Relaxed crystal structures

Sr3SnBr4F4 (P4mm), relaxed in r2SCAN+rVV10:
{"group": "P4mm", "cell": {"a": 4.167, "c": 14.786}, "sites": [["Sr", "1a", 0, 0, 0], ["Sr", "1a", 0, 0, 0.5006], ["Sr", "1b", 0.5, 0.5, 0.6856], ["Sn", "1b", 0.5, 0.5, 0.1867], ["Br", "1a", 0, 0, 0.266], ["Br", "1a", 0, 0, 0.7696], ["Br", "1b", 0.5, 0.5, 0.4182], ["Br", "1b", 0.5, 0.5, 0.9177], ["F", "2c", 0.5, 0, 0.0924], ["F", "2c", 0.5, 0, 0.5937]]}

SrSn2Br2F4 (I4/mmm), relaxed in r2SCAN+rVV10:
{"group": "I4/mmm", "cell": {"a": 4.065, "c": 21.222}, "sites": [["Sr", "2a", 0, 0, 0], ["Sn", "4e", 0, 0, 0.3643], ["Br", "4e", 0, 0, 0.1934], ["F", "8g", 0, 0.5, 0.0672]]}

SrSn2BrF5 (P4mm), relaxed in r2SCAN+rVV10:
{"group": "P4mm", "cell": {"a": 4.14, "c": 8.899}, "sites": [["Sr", "1a", 0, 0, 0], ["Sn", "1b", 0.5, 0.5, 0.2824], ["Sn", "1b", 0.5, 0.5, 0.7008], ["Br", "1a", 0, 0, 0.5254], ["F", "1b", 0.5, 0.5, 0.0297], ["F", "2c", 0.5, 0, 0.1853], ["F", "2c", 0.5, 0, 0.8314]]}

SnF2 (P4/nmm), relaxed in r2SCAN+rVV10:
{"group": "P4/nmm", "origin": 2, "cell": {"a": 4.361, "c": 9.647}, "sites": [["Sn", "2c", 0.25, 0.25, 0.3908], ["Sn", "2c", 0.25, 0.25, 0.8682], ["F", "2b", 0.75, 0.25, 0.5], ["F", "4f", 0.75, 0.25, 0.1962], ["F", "2c", 0.25, 0.25, 0.6495]]}

SrSnBrF3 (P4/nmm), relaxed in r2SCAN+rVV10:
{"group": "P4/nmm", "origin": 2, "cell": {"a": 4.005, "c": 15.119}, "sites": [["Sr", "2c", 0.25, 0.25, 0.4052], ["Sn", "2c", 0.25, 0.25, 0.9112], ["F", "2b", 0.75, 0.25, 0.5], ["F", "4f", 0.75, 0.25, 0.1443], ["Br", "2c", 0.25, 0.25, 0.6845]]}

SrSn3F8 (P4mm), relaxed in r2SCAN+rVV10:
{"group": "P4mm", "cell": {"a": 4.253, "c": 10.078}, "sites": [["Sr", "1a", 0, 0, 0.1256], ["Sn", "1b", 0.5, 0.5, 0.3711], ["Sn", "1b", 0.5, 0.5, 0.8865], ["Sn", "1a", 0, 0, 0.6234], ["F", "2c", 0.5, 0, -0.0021], ["F", "2c", 0.5, 0, 0.2952], ["F", "2c", 0.5, 0, 0.6832], ["F", "1b", 0.5, 0.5, 0.1607], ["F", "1a", 0, 0, 0.8281]]}
